Relaxed structures from a DFT study of (benzene)(1,3-cyclohexadiene)ruthenium adsorbed on Mo(110), with half a layer of O in threefold hollows (2×1)

They can include metastable forms and reference structures, such as a clean host or a free molecule. Learned potentials proposed many of the starting structures, and made any amorphous part.

A slab (C12H14Mo64O8Ru), relaxed in r2SCAN+rVV10 with the first 32 atoms held:
99
Lattice="10.8912 0 0 -3.6304 10.2683 0 0 0 29" pbc="T T F"
Mo 0.908 1.284 5
Mo 3.63 1.284 5
Mo 6.353 1.284 5
Mo 9.076 1.284 5
Mo 0 3.851 5
Mo 2.723 3.851 5
Mo 5.446 3.851 5
Mo 8.168 3.851 5
Mo -0.908 6.418 5
Mo 1.815 6.418 5
Mo 4.538 6.418 5
Mo 7.261 6.418 5
Mo -1.815 8.985 5
Mo 0.908 8.985 5
Mo 3.63 8.985 5
Mo 6.353 8.985 5
Mo 0 0 7.223
Mo 2.723 0 7.223
Mo 5.446 0 7.223
Mo 8.168 0 7.223
Mo -0.908 2.567 7.223
Mo 1.815 2.567 7.223
Mo 4.538 2.567 7.223
Mo 7.261 2.567 7.223
Mo -1.815 5.134 7.223
Mo 0.908 5.134 7.223
Mo 3.63 5.134 7.223
Mo 6.353 5.134 7.223
Mo -2.723 7.701 7.223
Mo 0 7.701 7.223
Mo 2.723 7.701 7.223
Mo 5.446 7.701 7.223
Mo 3.617 1.287 9.436
Mo 9.05 1.287 9.411
Mo 2.713 3.874 9.447
Mo 8.145 3.866 9.42
Mo 7.246 6.433 9.417
Mo 0.89 9.002 9.422
Mo 6.337 9.015 9.417
Mo 0.91 1.291 9.476
Mo 6.338 1.293 9.495
Mo -0.017 3.86 9.466
Mo 5.416 3.853 9.476
Mo -0.906 6.416 9.483
Mo 1.82 6.417 9.462
Mo 4.552 6.431 9.491
Mo -1.821 8.992 9.475
Mo 3.622 8.989 9.486
Mo 5.343 0.076 11.646
Mo 10.779 0.069 11.628
Mo 9.844 2.633 11.583
Mo 8.965 5.203 11.648
Mo 2.612 7.819 11.621
Mo 8.061 7.802 11.599
Mo 1.787 2.515 11.653
Mo 7.284 2.535 11.686
Mo 4.427 2.703 11.681
Mo 0.925 5.115 11.721
Mo 6.398 5.142 11.665
Mo 0.015 7.673 11.682
Mo 5.464 7.675 11.682
Mo -0.876 10.244 11.696
Mo 4.557 10.246 11.693
Mo 3.482 5.1 11.821
O 1.304 0.891 12.808
O 6.744 0.914 12.825
O 0.341 3.398 12.797
O -0.51 6.067 12.826
O -1.407 8.611 12.808
O 4.066 8.628 12.813
O 5.942 3.489 12.884
O 5.063 6.064 12.889
C 2.375 5.176 13.842
H 1.302 4.938 13.878
H 2.769 3.046 13.98
C 3.257 4.022 14.003
H 9.116 4.23 14.231
H -2.186 6.772 14.305
Ru 6.353 5.038 14.38
H 2.011 7.235 14.463
C 2.68 6.385 14.582
C 8.388 4.68 14.902
C 8.164 6.085 14.943
C 4.301 4.097 15.012
H 4.675 3.158 15.405
C 3.712 6.449 15.454
H 7.533 2.824 15.566
C 7.514 3.901 15.73
C 4.513 5.282 15.725
C 7.136 6.475 15.839
H 6.794 7.506 15.776
H 3.908 7.362 16.004
H 4.984 5.223 16.693
C 7.273 4.34 17.161
C 7.173 5.873 17.236
H 6.361 3.866 17.538
H 8.084 3.968 17.799
H 6.3 6.186 17.814
H 8.037 6.291 17.763

A slab (C12H14Mo64O8Ru), relaxed in r2SCAN+rVV10 with the first 32 atoms held:
99
Lattice="10.8912 0 0 -3.6304 10.2683 0 0 0 29" pbc="T T F"
Mo 0.908 1.284 5
Mo 3.63 1.284 5
Mo 6.353 1.284 5
Mo 9.076 1.284 5
Mo 0 3.851 5
Mo 2.723 3.851 5
Mo 5.446 3.851 5
Mo 8.168 3.851 5
Mo -0.908 6.418 5
Mo 1.815 6.418 5
Mo 4.538 6.418 5
Mo 7.261 6.418 5
Mo -1.815 8.985 5
Mo 0.908 8.985 5
Mo 3.63 8.985 5
Mo 6.353 8.985 5
Mo 0 0 7.223
Mo 2.723 0 7.223
Mo 5.446 0 7.223
Mo 8.168 0 7.223
Mo -0.908 2.567 7.223
Mo 1.815 2.567 7.223
Mo 4.538 2.567 7.223
Mo 7.261 2.567 7.223
Mo -1.815 5.134 7.223
Mo 0.908 5.134 7.223
Mo 3.63 5.134 7.223
Mo 6.353 5.134 7.223
Mo -2.723 7.701 7.223
Mo 0 7.701 7.223
Mo 2.723 7.701 7.223
Mo 5.446 7.701 7.223
Mo 3.612 1.296 9.431
Mo 9.055 1.296 9.427
Mo 2.705 3.867 9.437
Mo 8.149 3.863 9.427
Mo 1.799 6.43 9.434
Mo 7.243 6.432 9.428
Mo 0.888 9 9.428
Mo 6.335 9.002 9.428
Mo 0.906 1.292 9.485
Mo 6.346 1.291 9.486
Mo -0.003 3.858 9.481
Mo 5.436 3.861 9.487
Mo -0.911 6.424 9.482
Mo 4.532 6.423 9.488
Mo -1.821 8.992 9.484
Mo 3.625 8.992 9.483
Mo 5.337 0.078 11.637
Mo 10.78 0.08 11.631
Mo 4.431 2.642 11.625
Mo 9.865 2.637 11.619
Mo 8.961 5.218 11.627
Mo 2.613 7.788 11.623
Mo 8.064 7.782 11.628
Mo 1.832 2.535 11.699
Mo 7.28 2.532 11.698
Mo 0.922 5.107 11.7
Mo 6.377 5.103 11.691
Mo 3.513 5.207 11.66
Mo 0.018 7.673 11.696
Mo 5.468 7.675 11.691
Mo -0.889 10.238 11.698
Mo 4.554 10.236 11.7
O 1.303 0.907 12.817
O 6.747 0.91 12.821
O 0.379 3.473 12.793
O 5.854 3.476 12.818
O -0.516 6.049 12.814
O 4.978 6.062 12.817
O -1.416 8.614 12.818
O 4.03 8.607 12.818
H 4.428 4.229 14.474
H 3.159 6.388 14.535
C 3.378 4.229 14.737
C 2.653 5.456 14.753
H 3.319 2.093 15.122
C 2.75 3.015 15.118
C 1.313 5.45 15.246
H 0.772 6.384 15.327
C 1.421 3.035 15.612
C 0.687 4.247 15.627
H 0.956 2.113 15.938
H -0.332 4.263 15.993
Ru 2.6 4.512 16.776
H 5.226 3.748 17.517
H 5.489 6.206 17.472
C 4.443 4.396 17.905
H 3.681 7.558 17.916
C 4.893 5.791 18.288
C 2.387 5.928 18.398
H 1.485 6.535 18.421
C 3.382 3.754 18.613
C 3.683 6.692 18.581
H 3.358 2.691 18.823
C 2.26 4.589 18.883
H 5.559 5.737 19.159
H 1.347 4.19 19.309
H 3.731 7.091 19.604

A slab (C12H14Mo64O8Ru), relaxed in r2SCAN+rVV10 with the first 32 atoms held:
99
Lattice="10.8912 0 0 -3.6304 10.2683 0 0 0 29" pbc="T T F"
Mo 0.908 1.284 5
Mo 3.63 1.284 5
Mo 6.353 1.284 5
Mo 9.076 1.284 5
Mo 0 3.851 5
Mo 2.723 3.851 5
Mo 5.446 3.851 5
Mo 8.168 3.851 5
Mo -0.908 6.418 5
Mo 1.815 6.418 5
Mo 4.538 6.418 5
Mo 7.261 6.418 5
Mo -1.815 8.985 5
Mo 0.908 8.985 5
Mo 3.63 8.985 5
Mo 6.353 8.985 5
Mo 0 0 7.223
Mo 2.723 0 7.223
Mo 5.446 0 7.223
Mo 8.168 0 7.223
Mo -0.908 2.567 7.223
Mo 1.815 2.567 7.223
Mo 4.538 2.567 7.223
Mo 7.261 2.567 7.223
Mo -1.815 5.134 7.223
Mo 0.908 5.134 7.223
Mo 3.63 5.134 7.223
Mo 6.353 5.134 7.223
Mo -2.723 7.701 7.223
Mo 0 7.701 7.223
Mo 2.723 7.701 7.223
Mo 5.446 7.701 7.223
Mo 3.611 1.297 9.432
Mo 9.055 1.296 9.427
Mo 2.705 3.866 9.438
Mo 8.149 3.864 9.427
Mo 1.799 6.431 9.433
Mo 7.242 6.433 9.427
Mo 0.888 9 9.43
Mo 6.335 9.002 9.427
Mo 0.905 1.291 9.484
Mo 6.345 1.292 9.487
Mo -0.002 3.858 9.481
Mo 5.437 3.86 9.488
Mo -0.912 6.425 9.483
Mo 4.531 6.424 9.487
Mo -1.821 8.992 9.484
Mo 3.625 8.993 9.484
Mo 5.336 0.078 11.636
Mo 10.779 0.081 11.629
Mo 4.431 2.642 11.633
Mo 9.864 2.637 11.617
Mo 8.961 5.219 11.627
Mo 2.613 7.787 11.626
Mo 8.064 7.783 11.628
Mo 1.834 2.536 11.703
Mo 7.279 2.533 11.697
Mo 0.922 5.108 11.699
Mo 6.377 5.104 11.691
Mo 3.515 5.211 11.653
Mo 0.019 7.672 11.697
Mo 5.468 7.679 11.69
Mo -0.89 10.237 11.699
Mo 4.553 10.238 11.699
O 1.301 0.905 12.817
O 6.746 0.912 12.821
O 0.377 3.473 12.788
O 5.856 3.48 12.82
O -0.514 6.048 12.816
O 4.974 6.067 12.813
O -1.416 8.613 12.818
O 4.03 8.609 12.818
H 4.533 4.375 14.532
H 3.133 6.427 14.697
C 3.484 4.286 14.775
C 2.679 5.456 14.858
H 3.548 2.116 14.982
C 2.929 3.003 15.039
C 1.344 5.352 15.335
C 1.577 2.918 15.468
H 0.742 6.244 15.456
C 0.781 4.076 15.59
H 1.161 1.951 15.72
H -0.243 3.993 15.931
Ru 2.639 4.332 16.807
H 5.2 5.379 17.447
C 4.417 4.817 17.951
H 5.547 3.006 18.058
H 3.229 6.648 18.346
C 3.299 5.569 18.421
C 2.39 3.369 18.72
C 4.889 3.59 18.706
H 3.762 1.731 18.754
C 2.189 4.781 18.841
H 1.508 2.746 18.852
H 1.242 5.234 19.112
C 3.694 2.741 19.165
H 5.5 3.902 19.563
H 3.693 2.629 20.257

A slab (C12H14Mo64O8Ru), relaxed in r2SCAN+rVV10 with the first 32 atoms held:
99
Lattice="10.8912 0 0 -3.6304 10.2683 0 0 0 29" pbc="T T F"
Mo 0.908 1.284 5
Mo 3.63 1.284 5
Mo 6.353 1.284 5
Mo 9.076 1.284 5
Mo 0 3.851 5
Mo 2.723 3.851 5
Mo 5.446 3.851 5
Mo 8.168 3.851 5
Mo -0.908 6.418 5
Mo 1.815 6.418 5
Mo 4.538 6.418 5
Mo 7.261 6.418 5
Mo -1.815 8.985 5
Mo 0.908 8.985 5
Mo 3.63 8.985 5
Mo 6.353 8.985 5
Mo 0 0 7.223
Mo 2.723 0 7.223
Mo 5.446 0 7.223
Mo 8.168 0 7.223
Mo -0.908 2.567 7.223
Mo 1.815 2.567 7.223
Mo 4.538 2.567 7.223
Mo 7.261 2.567 7.223
Mo -1.815 5.134 7.223
Mo 0.908 5.134 7.223
Mo 3.63 5.134 7.223
Mo 6.353 5.134 7.223
Mo -2.723 7.701 7.223
Mo 0 7.701 7.223
Mo 2.723 7.701 7.223
Mo 5.446 7.701 7.223
Mo 3.613 1.3 9.431
Mo 9.057 1.303 9.432
Mo 2.709 3.86 9.435
Mo 8.146 3.862 9.431
Mo 1.804 6.43 9.431
Mo 7.247 6.428 9.423
Mo 0.893 9 9.423
Mo 6.346 9.004 9.421
Mo 0.902 1.29 9.485
Mo 6.346 1.291 9.485
Mo -0.005 3.854 9.485
Mo 5.432 3.863 9.494
Mo -0.914 6.424 9.476
Mo 4.527 6.432 9.492
Mo -1.822 8.992 9.482
Mo 3.627 9.004 9.479
Mo 5.34 0.056 11.622
Mo 10.785 0.09 11.629
Mo 9.868 2.644 11.639
Mo 4.424 2.664 11.64
Mo 8.943 5.208 11.626
Mo 5.484 7.694 11.635
Mo 8.057 7.785 11.644
Mo 1.834 2.537 11.698
Mo 7.269 2.524 11.706
Mo 0.908 5.097 11.674
Mo 6.385 5.104 11.7
Mo 3.506 5.197 11.674
Mo 0.002 7.659 11.671
Mo 2.577 7.745 11.659
Mo -0.879 10.24 11.694
Mo 4.552 10.228 11.696
O 1.314 0.911 12.816
O 6.754 0.89 12.822
O 0.395 3.465 12.825
O 5.852 3.482 12.832
O -0.511 6.027 12.811
O -1.393 8.618 12.811
O 5.001 6.092 12.888
O 4.099 8.563 12.893
Ru 3.423 6.865 14.009
H 1.346 4.885 14.485
H 0.618 7.288 14.558
H 5.731 8.109 14.597
H 7.026 6.005 14.85
C 1.953 5.623 14.997
C 1.536 6.986 15.048
C 6.745 8.135 14.983
C 7.469 6.954 15.138
H 10.373 0.007 15.2
H 3.647 4.334 15.264
C 7.304 9.358 15.341
C 3.253 5.328 15.464
H 2.238 8.971 15.457
C 2.455 7.913 15.582
C -2.138 6.999 15.67
H -1.566 6.084 15.781
C -2.303 9.398 15.869
C -1.586 8.219 16.043
H 1.772 0.081 16.135
H 4.948 6.046 16.547
H -0.587 8.255 16.46
C 3.858 6.069 16.638
C 3.362 7.534 16.735
H 4.213 8.219 16.762
H 3.624 5.521 17.558
H 2.816 7.694 17.674

A slab (C12H14Mo64O8Ru), relaxed in r2SCAN+rVV10 with the first 32 atoms held:
99
Lattice="10.8912 0 0 -3.6304 10.2683 0 0 0 29" pbc="T T F"
Mo 0.908 1.284 5
Mo 3.63 1.284 5
Mo 6.353 1.284 5
Mo 9.076 1.284 5
Mo 0 3.851 5
Mo 2.723 3.851 5
Mo 5.446 3.851 5
Mo 8.168 3.851 5
Mo -0.908 6.418 5
Mo 1.815 6.418 5
Mo 4.538 6.418 5
Mo 7.261 6.418 5
Mo -1.815 8.985 5
Mo 0.908 8.985 5
Mo 3.63 8.985 5
Mo 6.353 8.985 5
Mo 0 0 7.223
Mo 2.723 0 7.223
Mo 5.446 0 7.223
Mo 8.168 0 7.223
Mo -0.908 2.567 7.223
Mo 1.815 2.567 7.223
Mo 4.538 2.567 7.223
Mo 7.261 2.567 7.223
Mo -1.815 5.134 7.223
Mo 0.908 5.134 7.223
Mo 3.63 5.134 7.223
Mo 6.353 5.134 7.223
Mo -2.723 7.701 7.223
Mo 0 7.701 7.223
Mo 2.723 7.701 7.223
Mo 5.446 7.701 7.223
Mo 3.616 1.306 9.444
Mo 6.335 1.278 9.444
Mo 9.061 1.295 9.436
Mo 2.705 3.865 9.421
Mo 1.8 6.437 9.425
Mo 7.259 6.43 9.437
Mo 0.884 8.998 9.418
Mo 6.333 9.004 9.432
Mo 0.898 1.296 9.487
Mo 5.432 3.845 9.477
Mo -0.011 3.865 9.499
Mo 8.16 3.869 9.463
Mo -0.905 6.438 9.475
Mo 4.529 6.429 9.474
Mo -1.82 8.999 9.487
Mo 3.622 8.989 9.48
Mo 5.331 0.053 11.595
Mo 10.772 0.096 11.63
Mo 4.423 2.695 11.648
Mo 3.529 5.21 11.621
Mo 6.316 5.152 11.635
Mo 2.611 7.788 11.634
Mo 8.06 7.771 11.625
Mo 1.833 2.539 11.682
Mo 7.258 2.477 11.653
Mo 9.859 2.649 11.729
Mo 0.917 5.11 11.676
Mo 0.011 7.669 11.674
Mo 5.462 7.673 11.696
Mo -0.893 10.233 11.701
Mo 4.555 10.226 11.7
Mo 8.965 5.189 11.761
O 6.717 0.84 12.811
O 1.304 0.914 12.809
O 0.476 3.476 12.835
O 4.925 6.05 12.828
O -0.426 6.095 12.85
O -1.426 8.606 12.814
O 4.016 8.599 12.82
O 6.065 3.52 12.906
Ru 8.011 3.935 13.655
H 5.336 1.737 14.398
H 4.298 3.979 14.616
H -0.279 4.514 14.701
C 4.324 1.831 14.772
H 9.948 2.128 14.765
C 3.739 3.094 14.901
C 9.227 2.867 15.101
C -1.256 4.23 15.061
H -2.029 6.261 15.118
H 0.449 9.982 15.06
C 3.625 0.693 15.169
C 8.646 5.218 15.319
C 2.463 3.211 15.449
H 7.646 1.532 15.599
H 2.011 4.19 15.558
C 7.353 4.742 15.611
H 6.535 5.456 15.611
C 2.353 0.816 15.712
C 1.78 2.075 15.863
H -1.825 10.199 16.012
C 8.168 2.378 16.058
H 0.793 2.17 16.3
H 6.144 3.132 16.339
C 7.168 3.49 16.443
H 8.657 1.975 16.955
H 7.29 3.761 17.499

A slab (C12H14Mo64O8Ru), relaxed in rev-vdW-DF2 with the first 32 atoms held:
99
Lattice="10.9054 0 0 -3.6351 10.2817 0 0 0 29.0377" pbc="T T F"
Mo 0.909 1.286 5.007
Mo 3.635 1.286 5.007
Mo 6.361 1.286 5.007
Mo 9.088 1.286 5.007
Mo 0 3.856 5.007
Mo 2.727 3.856 5.007
Mo 5.453 3.856 5.007
Mo 8.179 3.856 5.007
Mo -0.909 6.426 5.007
Mo 1.817 6.426 5.007
Mo 4.544 6.426 5.007
Mo 7.27 6.426 5.007
Mo -1.817 8.997 5.007
Mo 0.909 8.997 5.007
Mo 3.635 8.997 5.007
Mo 6.361 8.997 5.007
Mo 0 0 7.232
Mo 2.727 0 7.232
Mo 5.453 0 7.232
Mo 8.179 0 7.232
Mo -0.909 2.57 7.232
Mo 1.817 2.57 7.232
Mo 4.544 2.57 7.232
Mo 7.27 2.57 7.232
Mo -1.817 5.141 7.232
Mo 0.909 5.141 7.232
Mo 3.635 5.141 7.232
Mo 6.361 5.141 7.232
Mo -2.727 7.711 7.232
Mo 0 7.711 7.232
Mo 2.727 7.711 7.232
Mo 5.453 7.711 7.232
Mo 3.62 1.289 9.445
Mo 9.059 1.292 9.423
Mo 8.152 3.871 9.431
Mo 7.252 6.445 9.426
Mo 0.89 9.014 9.434
Mo 6.343 9.028 9.429
Mo 0.91 1.294 9.486
Mo 6.346 1.295 9.507
Mo -0.017 3.864 9.48
Mo 2.715 3.88 9.458
Mo 5.424 3.861 9.487
Mo -0.908 6.425 9.492
Mo 1.823 6.425 9.475
Mo 4.554 6.436 9.508
Mo -1.824 9.004 9.488
Mo 3.626 9.002 9.497
Mo 10.789 0.079 11.642
Mo 9.854 2.641 11.604
Mo 8.971 5.222 11.648
Mo 2.615 7.832 11.635
Mo 8.068 7.817 11.617
Mo 5.346 0.083 11.663
Mo 1.786 2.523 11.665
Mo 7.282 2.551 11.703
Mo 4.429 2.705 11.681
Mo 0.918 5.122 11.73
Mo 6.392 5.153 11.679
Mo 0.008 7.687 11.692
Mo 5.464 7.693 11.695
Mo -0.887 10.26 11.707
Mo 4.553 10.269 11.703
Mo 3.482 5.111 11.847
O 1.312 0.896 12.834
O 0.344 3.408 12.822
O -0.515 6.072 12.843
O -1.406 8.623 12.835
O 4.078 8.648 12.838
O 6.757 0.923 12.852
O 5.934 3.504 12.914
O 5.063 6.078 12.916
H 1.275 4.987 13.909
C 2.357 5.217 13.898
H 2.751 3.08 14.046
C 3.224 4.068 14.1
H 9.067 4.16 14.292
H -2.155 6.729 14.324
Ru 6.325 5.062 14.426
H 1.996 7.304 14.461
C 2.669 6.449 14.599
C 8.357 4.651 14.966
C 8.18 6.068 14.976
C 4.285 4.156 15.086
H 4.638 3.215 15.515
C 3.71 6.532 15.47
H 7.436 2.831 15.678
C 7.458 3.919 15.818
C 4.513 5.37 15.771
H 6.839 7.554 15.772
C 7.156 6.509 15.863
H 3.91 7.466 15.999
H 4.967 5.33 16.756
C 7.238 4.402 17.241
C 7.178 5.942 17.279
H 6.312 3.958 17.642
H 8.061 6.354 17.798
H 8.05 4.021 17.887
H 6.309 6.297 17.853

A slab (C12H14Mo64O8Ru), relaxed in vdW-DF2 with the first 32 atoms held:
99
Lattice="11.1831 0 0 -3.7277 10.5435 0 0 0 29.7772" pbc="T T F"
Mo 0.932 1.318 5.134
Mo 3.727 1.318 5.134
Mo 6.523 1.318 5.134
Mo 9.319 1.318 5.134
Mo 0 3.954 5.134
Mo 2.796 3.954 5.134
Mo 5.592 3.954 5.134
Mo 8.387 3.954 5.134
Mo -0.932 6.59 5.134
Mo 1.864 6.59 5.134
Mo 4.66 6.59 5.134
Mo 7.456 6.59 5.134
Mo -1.864 9.226 5.134
Mo 0.932 9.226 5.134
Mo 3.727 9.226 5.134
Mo 6.523 9.226 5.134
Mo 0 0 7.417
Mo 2.796 0 7.417
Mo 5.592 0 7.417
Mo 8.387 0 7.417
Mo -0.932 2.636 7.417
Mo 1.864 2.636 7.417
Mo 4.66 2.636 7.417
Mo 7.456 2.636 7.417
Mo -1.864 5.272 7.417
Mo 0.932 5.272 7.417
Mo 3.727 5.272 7.417
Mo 6.523 5.272 7.417
Mo -2.796 7.907 7.417
Mo 0 7.907 7.417
Mo 2.796 7.907 7.417
Mo 5.592 7.907 7.417
Mo 0.932 1.328 9.743
Mo 3.704 1.328 9.688
Mo 6.522 1.324 9.743
Mo 9.301 1.337 9.681
Mo 5.574 3.942 9.709
Mo -0.008 3.969 9.746
Mo 2.776 3.975 9.692
Mo 8.368 3.967 9.673
Mo -0.929 6.597 9.747
Mo 1.843 6.609 9.684
Mo 4.654 6.601 9.737
Mo 7.442 6.609 9.666
Mo -1.862 9.234 9.739
Mo 0.917 9.244 9.691
Mo 3.726 9.233 9.747
Mo 6.503 9.247 9.678
Mo 11.06 0.079 11.949
Mo 10.114 2.727 11.938
Mo 6.564 5.269 11.914
Mo 3.592 5.376 11.938
Mo 8.261 8.015 11.927
Mo 5.463 0.099 11.95
Mo 1.908 2.592 12.025
Mo 7.485 2.607 12.011
Mo 4.527 2.729 11.953
Mo 0.965 5.231 12.019
Mo 9.189 5.334 11.967
Mo 0.034 7.858 12.021
Mo 5.636 7.883 12.014
Mo 2.679 7.98 11.959
Mo -0.893 10.5 12.023
Mo 4.694 10.512 12.016
O 1.341 0.919 13.145
O 0.419 3.549 13.144
O 6.948 0.937 13.151
O 6.011 3.584 13.201
O -0.517 6.19 13.159
O 5.164 6.153 13.22
O -1.444 8.822 13.151
O 4.173 8.844 13.151
Ru 6.652 5.154 14.59
H 9.436 4.657 15.203
H 3.958 7.226 15.19
H -2.483 7.071 15.26
C 2.97 7.032 15.586
H 2.396 9.109 15.567
H 3.251 4.894 15.684
C 8.515 4.93 15.703
C 8.099 6.311 15.744
C 2.084 8.098 15.799
C 2.57 5.718 15.866
H 7.808 2.915 15.989
C 7.587 3.961 16.178
H 6.409 7.579 16.162
C 6.806 6.574 16.273
C 0.805 7.849 16.312
C 1.289 5.47 16.375
H 0.115 8.669 16.473
H 0.975 4.454 16.581
C 0.414 6.538 16.609
H -0.572 6.348 17.012
H 5.779 3.626 17.291
C 6.673 4.252 17.368
C 6.268 5.763 17.455
H 5.181 5.862 17.497
H 7.181 3.941 18.29
H 6.653 6.206 18.382

A slab (C12H14Mo64O8Ru), relaxed in rev-vdW-DF2 with the first 32 atoms held:
99
Lattice="10.9054 0 0 -3.6351 10.2817 0 0 0 29.0377" pbc="T T F"
Mo 0.909 1.286 5.007
Mo 3.635 1.286 5.007
Mo 6.361 1.286 5.007
Mo 9.088 1.286 5.007
Mo 0 3.856 5.007
Mo 2.727 3.856 5.007
Mo 5.453 3.856 5.007
Mo 8.179 3.856 5.007
Mo -0.909 6.426 5.007
Mo 1.817 6.426 5.007
Mo 4.544 6.426 5.007
Mo 7.27 6.426 5.007
Mo -1.817 8.997 5.007
Mo 0.909 8.997 5.007
Mo 3.635 8.997 5.007
Mo 6.361 8.997 5.007
Mo 0 0 7.232
Mo 2.727 0 7.232
Mo 5.453 0 7.232
Mo 8.179 0 7.232
Mo -0.909 2.57 7.232
Mo 1.817 2.57 7.232
Mo 4.544 2.57 7.232
Mo 7.27 2.57 7.232
Mo -1.817 5.141 7.232
Mo 0.909 5.141 7.232
Mo 3.635 5.141 7.232
Mo 6.361 5.141 7.232
Mo -2.727 7.711 7.232
Mo 0 7.711 7.232
Mo 2.727 7.711 7.232
Mo 5.453 7.711 7.232
Mo 2.707 3.871 9.431
Mo 1.801 6.445 9.436
Mo 7.266 6.439 9.448
Mo 0.885 9.011 9.428
Mo 6.34 9.016 9.443
Mo 0.898 1.298 9.499
Mo 3.618 1.307 9.452
Mo 6.344 1.28 9.457
Mo 9.07 1.299 9.45
Mo 5.439 3.849 9.486
Mo -0.011 3.868 9.512
Mo 8.17 3.877 9.48
Mo -0.908 6.444 9.486
Mo 4.535 6.436 9.486
Mo -1.825 9.01 9.499
Mo 3.627 9.001 9.492
Mo 5.336 0.065 11.61
Mo 10.784 0.105 11.645
Mo 3.529 5.224 11.639
Mo 2.615 7.803 11.647
Mo 8.068 7.787 11.64
Mo 1.833 2.548 11.696
Mo 7.261 2.489 11.677
Mo 4.435 2.706 11.653
Mo 0.915 5.12 11.687
Mo 6.314 5.152 11.656
Mo 0.008 7.69 11.681
Mo 5.463 7.686 11.707
Mo 4.555 10.246 11.711
Mo -0.901 10.252 11.711
Mo 9.873 2.661 11.75
Mo 8.983 5.213 11.772
O 6.731 0.845 12.836
O 1.313 0.917 12.831
O -1.424 8.616 12.835
O 4.027 8.614 12.843
O 0.479 3.484 12.864
O 6.032 3.507 12.933
O -0.415 6.11 12.87
O 4.932 6.06 12.853
Ru 8.012 3.996 13.661
H 5.364 1.749 14.515
H -0.293 4.466 14.757
C 4.342 1.66 14.884
H 9.794 2.113 14.948
H 3.973 3.792 14.855
H 0.798 9.786 15.023
C 3.56 2.806 15.082
C -1.301 4.256 15.11
H -1.954 6.344 15.054
C 3.821 0.396 15.182
C 9.114 2.921 15.236
C 8.668 5.318 15.296
H 6.554 5.689 15.498
C 2.268 2.683 15.6
C 7.337 4.928 15.571
C 2.526 0.278 15.689
H 1.659 3.575 15.76
C 1.756 1.422 15.907
H 7.499 1.669 15.875
H -1.522 9.573 15.905
C 8.032 2.567 16.229
H 0.745 1.328 16.307
H 6.011 3.4 16.29
C 7.043 3.735 16.458
H 8.51 2.273 17.184
H 7.082 4.07 17.512

A slab (C12H14Mo64O8Ru), relaxed in vdW-DF2 with the first 32 atoms held:
99
Lattice="11.1831 0 0 -3.7277 10.5435 0 0 0 29.7772" pbc="T T F"
Mo 0.932 1.318 5.134
Mo 3.727 1.318 5.134
Mo 6.523 1.318 5.134
Mo 9.319 1.318 5.134
Mo 0 3.954 5.134
Mo 2.796 3.954 5.134
Mo 5.592 3.954 5.134
Mo 8.387 3.954 5.134
Mo -0.932 6.59 5.134
Mo 1.864 6.59 5.134
Mo 4.66 6.59 5.134
Mo 7.456 6.59 5.134
Mo -1.864 9.226 5.134
Mo 0.932 9.226 5.134
Mo 3.727 9.226 5.134
Mo 6.523 9.226 5.134
Mo 0 0 7.417
Mo 2.796 0 7.417
Mo 5.592 0 7.417
Mo 8.387 0 7.417
Mo -0.932 2.636 7.417
Mo 1.864 2.636 7.417
Mo 4.66 2.636 7.417
Mo 7.456 2.636 7.417
Mo -1.864 5.272 7.417
Mo 0.932 5.272 7.417
Mo 3.727 5.272 7.417
Mo 6.523 5.272 7.417
Mo -2.796 7.907 7.417
Mo 0 7.907 7.417
Mo 2.796 7.907 7.417
Mo 5.592 7.907 7.417
Mo 0.919 1.331 9.74
Mo 3.705 1.337 9.68
Mo 6.506 1.313 9.705
Mo 9.297 1.331 9.694
Mo 5.585 3.947 9.734
Mo 2.774 3.97 9.668
Mo 8.379 3.975 9.734
Mo -0.926 6.609 9.727
Mo 1.849 6.611 9.673
Mo 4.656 6.6 9.729
Mo 7.45 6.596 9.694
Mo -1.871 9.237 9.74
Mo 0.909 9.242 9.667
Mo 3.724 9.229 9.734
Mo 6.503 9.246 9.689
Mo -0.011 3.972 9.755
Mo 5.455 0.072 11.907
Mo 11.041 0.122 11.949
Mo 4.536 2.765 11.93
Mo 3.606 5.359 11.929
Mo 2.675 8.001 11.938
Mo 8.267 7.976 11.94
Mo 7.461 2.541 12.012
Mo 1.894 2.604 11.994
Mo 10.12 2.71 12.039
Mo 0.964 5.24 11.988
Mo 6.493 5.255 11.995
Mo 0.037 7.886 11.978
Mo 5.625 7.862 12.013
Mo -0.904 10.506 12.007
Mo 4.687 10.494 12.018
Mo 9.218 5.36 12.098
O 1.353 0.929 13.128
O 6.889 0.857 13.14
O -1.461 8.829 13.126
O 4.133 8.821 13.141
O 6.055 3.528 13.211
O 0.489 3.567 13.164
O 5.054 6.197 13.161
O -0.395 6.274 13.173
Ru 8.277 4.157 13.975
H 5.311 1.488 15.151
H -0.371 4.171 15.329
C 4.289 1.416 15.502
H 3.947 3.549 15.465
H -1.66 6.312 15.538
H 9.613 2 15.596
C -1.406 4.143 15.638
H 0.589 9.805 15.619
C 3.52 2.576 15.68
C 3.727 0.16 15.766
C 9.081 2.923 15.797
C 9.037 5.373 15.771
H 7.059 6.196 15.864
C 7.651 5.292 15.963
C 2.199 2.478 16.133
C 2.403 0.063 16.209
H 6.03 3.908 16.174
H 1.608 3.375 16.269
C 1.641 1.222 16.398
H -1.763 9.633 16.392
H 7.274 1.955 16.466
H 0.615 1.147 16.738
C 7.869 2.836 16.717
C 6.98 4.121 16.669
H 8.231 2.677 17.742
H 6.719 4.434 17.688
